Relaxed point defects in LiSiMgCuS4 (I-4)

Each is one defect in a periodic cell, named by the atoms that it adds and removes. Nearby atoms may have rearranged, and its site needn't be the most stable one. Unless it was free, the lattice is the bulk crystal's, which may come from another functional.

Ni in place of one Cu atom (Cu5Li6Mg6NiS24Si6, charge +1, atomic moments summing to 1.8 μB), loosely relaxed in r2SCAN:
48
Lattice="2.7551 -8.2652 -5.1196 2.7551 8.2652 -5.1196 8.2652 -2.7551 5.1196" pbc="T T T"
Mg 5.514 -2.717 -7.664
S 4.215 -4.314 -6.377
S 6.807 -1.134 -6.32
S 4.197 1.205 -6.348
Si 5.489 -5.479 -5.14
Li 8.254 -2.708 -5.114
Si 5.441 -0.009 -5.129
Li 8.282 2.75 -5.097
S 4.352 -6.814 -3.939
S 6.708 -4.213 -3.939
S 12.197 -4.202 -3.897
S 4.302 -1.331 -3.913
S 9.832 -1.29 -3.908
S 6.627 1.302 -3.855
S 4.369 4.178 -3.852
Cu 5.519 -8.248 -2.563
Mg 2.77 -5.521 -2.585
Cu 5.514 -2.77 -2.574
Cu 11 -2.745 -2.565
Mg 2.68 -0.088 -2.595
Mg 8.253 -5.501 -2.549
Mg 8.276 -0.022 -2.539
Ni 5.546 2.764 -2.449
S 3.999 1.542 -1.291
S 9.582 -9.423 -1.199
S 6.965 -7.071 -1.209
S 4.081 -3.972 -1.216
S 9.564 -3.942 -1.22
S 1.447 -1.626 -1.162
S 6.961 -1.586 -1.231
S 9.567 1.568 -1.216
S 7.039 3.997 -1.228
Si 8.266 -8.252 0.005
Li 10.996 -5.534 -0.024
Si 2.809 -2.779 0.001
Si 8.26 -2.767 -0.011
Li 5.515 -0.024 -0.018
Li 11 -0.023 0.017
Si 8.294 2.732 0.023
S 9.45 -6.969 1.23
S 7.093 -4.062 1.223
S 3.941 -1.454 1.225
S 9.423 -1.469 1.225
S 7.054 1.467 1.197
Mg 5.583 -2.684 2.525
Cu 8.246 0.017 2.541
Cu 8.272 -5.511 2.565
Li 8.261 -2.754 5.116

Ni in place of one Cu atom (Cu5Li6Mg6NiS24Si6, charge +3, atomic moments summing to 3.5 μB), loosely relaxed in r2SCAN:
48
Lattice="2.7551 -8.2652 -5.1196 2.7551 8.2652 -5.1196 8.2652 -2.7551 5.1196" pbc="T T T"
Mg 5.423 -2.682 -7.673
S 4.202 -4.324 -6.352
S 6.802 -1.17 -6.357
S 4.227 1.197 -6.3
Si 5.525 -5.459 -5.134
Li 8.238 -2.745 -5.146
Si 5.515 -0.023 -5.11
Li 2.745 2.745 -5.083
Li 8.281 2.751 -5.1
S 4.376 -6.828 -3.957
S 12.129 -4.166 -3.956
S 6.699 -4.18 -3.897
S 4.339 -1.324 -3.896
S 9.847 -1.332 -3.943
S 6.747 1.228 -3.852
S 4.288 4.281 -3.849
Ni 5.505 2.743 -2.68
Cu 5.525 -8.247 -2.561
Mg 2.791 -5.541 -2.567
Cu 11.001 -2.735 -2.551
Mg 8.264 -5.494 -2.54
Cu 5.5 -2.769 -2.539
Mg 8.337 -0.06 -2.504
Mg 2.77 -0.01 -2.543
Mg 8.251 5.523 -2.544
S 6.916 3.887 -1.264
S 9.569 -9.44 -1.219
S 6.968 -7.066 -1.198
S 4.049 -3.964 -1.177
S 9.572 -3.927 -1.187
S 1.465 -1.602 -1.238
S 6.969 -1.583 -1.2
S 4.091 1.623 -1.245
S 9.589 1.574 -1.193
Si 8.272 -8.262 -0.003
Li 11.01 -5.523 0.01
Si 8.254 -2.763 0.028
Si 2.762 -2.741 0.004
Li 5.517 -0.016 -0.014
Si 8.237 2.722 -0.017
S 9.465 -6.978 1.231
S 7.063 -4.06 1.232
S 9.445 -1.457 1.244
S 3.932 -1.434 1.211
S 7.052 1.441 1.201
Cu 8.264 -5.52 2.526
Cu 8.248 0.01 2.533
Li 8.268 -2.763 5.086

Ni in place of one Cu atom (Cu5Li6Mg6NiS24Si6, atomic moments summing to 1 μB), loosely relaxed in r2SCAN:
48
Lattice="2.7551 -8.2652 -5.1196 2.7551 8.2652 -5.1196 8.2652 -2.7551 5.1196" pbc="T T T"
Mg 5.513 -2.736 -7.685
S 4.208 -4.309 -6.363
S 4.21 1.192 -6.353
S 6.807 -1.168 -6.34
Si 5.507 -5.493 -5.155
Li 8.252 -2.742 -5.131
Si 5.491 0 -5.129
Li 2.756 2.742 -5.111
Li 8.238 2.735 -5.082
Si 5.504 5.505 -5.117
S 4.341 -6.804 -3.936
S 6.687 -4.21 -3.92
S 12.198 -4.207 -3.896
S 4.308 -1.309 -3.922
S 9.828 -1.292 -3.91
S 4.309 4.22 -3.898
S 6.657 1.254 -3.841
Cu 5.512 -8.253 -2.568
Mg 2.768 -5.513 -2.572
Mg 8.25 -5.504 -2.567
Cu 5.494 -2.757 -2.569
Cu 11.006 -2.746 -2.563
Mg 2.751 -0.005 -2.572
Ni 5.554 2.794 -2.558
Mg 8.273 -0.009 -2.543
S 4.069 1.608 -1.275
S 9.56 -9.435 -1.215
S 6.959 -7.068 -1.214
S 4.056 -3.947 -1.207
S 9.551 -3.938 -1.223
S 1.459 -1.572 -1.218
S 6.958 -1.579 -1.228
S 9.569 1.568 -1.215
S 6.964 3.945 -1.211
Si 8.257 -8.257 0
Li 11.003 -5.518 -0.019
Si 8.251 -2.76 -0.006
Li 5.504 0.013 -0.031
Si 8.275 2.756 -0.005
S 9.445 -6.969 1.224
S 7.067 -4.049 1.222
S 3.94 -1.454 1.212
S 9.43 -1.467 1.221
S 7.067 1.471 1.205
Cu 8.25 0.014 2.548
Cu 8.262 -5.503 2.561
Mg 5.509 -2.739 2.568
Li 8.258 -2.756 5.112

Ni in place of one Cu atom (Cu11Li12Mg12NiS48Si12, charge -1), relaxed in r2SCAN:
96
Lattice="8.2652 8.2652 5.1196 8.2652 -8.2652 -5.1196 -5.5102 5.5102 -10.2391" pbc="T T T"
S 4.331 -1.291 -14.135
Mg 2.756 0.001 -12.775
S 4.061 -3.939 -11.452
S 4.053 1.586 -11.47
S -1.445 1.564 -11.441
Si 2.772 -2.731 -10.216
Li 0.052 0.001 -10.199
Li 5.442 0.01 -10.191
Si 2.738 2.742 -10.217
Si -2.738 2.757 -10.229
Si 8.262 2.758 -10.231
Li 0.006 5.509 -10.233
Li 5.509 5.507 -10.231
S 7.072 -4.025 -9.003
S 3.874 -1.403 -8.986
S 1.63 1.411 -8.993
S 7.075 1.466 -9.018
S -1.552 4.04 -9.002
S 3.946 4.056 -9.018
S 9.455 4.053 -9.02
S 1.573 6.989 -9.016
S 7.078 6.976 -9.021
Mg 5.463 -2.697 -7.7
Ni 2.755 0.024 -7.679
Cu 8.255 0.003 -7.677
Mg 0.051 2.703 -7.695
Mg 5.454 2.71 -7.658
Mg 11.033 2.769 -7.67
Cu -2.747 5.509 -7.675
Cu 2.752 5.512 -7.68
Cu 8.258 5.508 -7.68
Mg -0.006 8.267 -7.667
Mg 5.516 8.278 -7.675
S 1.35 -1.118 -6.371
S 4.161 1.127 -6.367
S 6.784 4.319 -6.358
S 6.803 -6.693 -6.337
S 6.802 -1.186 -6.336
S 9.728 1.189 -6.345
S 1.286 4.33 -6.341
S -1.309 6.711 -6.322
S 4.219 6.7 -6.339
S 9.721 6.688 -6.347
S 1.295 9.84 -6.334
Li 2.758 -2.699 -5.165
Li 2.753 2.703 -5.161
Si 5.51 -5.502 -5.12
Li 8.256 -2.748 -5.121
Si 0.025 -0.014 -5.139
Si 5.49 0.024 -5.135
Si 11.021 0.006 -5.121
Li -2.74 2.764 -5.119
Li 8.26 2.769 -5.126
Si -0.007 5.513 -5.122
Si 5.515 5.508 -5.119
Li 2.757 8.266 -5.117
S 6.699 -4.218 -3.896
S 4.331 -1.298 -3.895
S 9.835 -1.286 -3.902
S 1.178 1.302 -3.887
S 6.702 1.31 -3.903
S 12.208 1.299 -3.902
S 4.318 4.208 -3.914
S 9.826 4.218 -3.905
S 1.184 6.807 -3.899
S 6.701 6.798 -3.899
S 4.328 9.729 -3.898
Cu 5.513 -2.753 -2.555
Cu 11.024 -2.746 -2.565
Mg 2.762 0.002 -2.581
Mg 8.251 0.008 -2.56
Mg 13.788 -0.002 -2.572
Cu -0.008 2.764 -2.56
Cu 5.517 2.767 -2.56
Cu 11.017 2.765 -2.564
Mg 2.757 5.506 -2.57
Cu 5.523 8.267 -2.559
Mg 8.319 5.561 -2.539
S 6.969 -1.561 -1.22
S 12.487 -1.564 -1.221
S 4.054 1.575 -1.217
S 9.562 1.571 -1.215
S 1.46 3.944 -1.216
S 12.486 3.945 -1.224
S 6.99 3.956 -1.229
S 4.048 7.083 -1.224
S 6.973 9.458 -1.213
Li 0.007 0.002 -0.002
Si 2.757 2.758 0
Si 8.273 2.77 -0.002
Li 5.522 5.515 -0.007
S 3.947 4.055 1.215
S 9.465 4.066 1.211
S 7.084 6.964 1.222
Cu 8.276 5.513 2.564
S 9.743 6.696 3.907
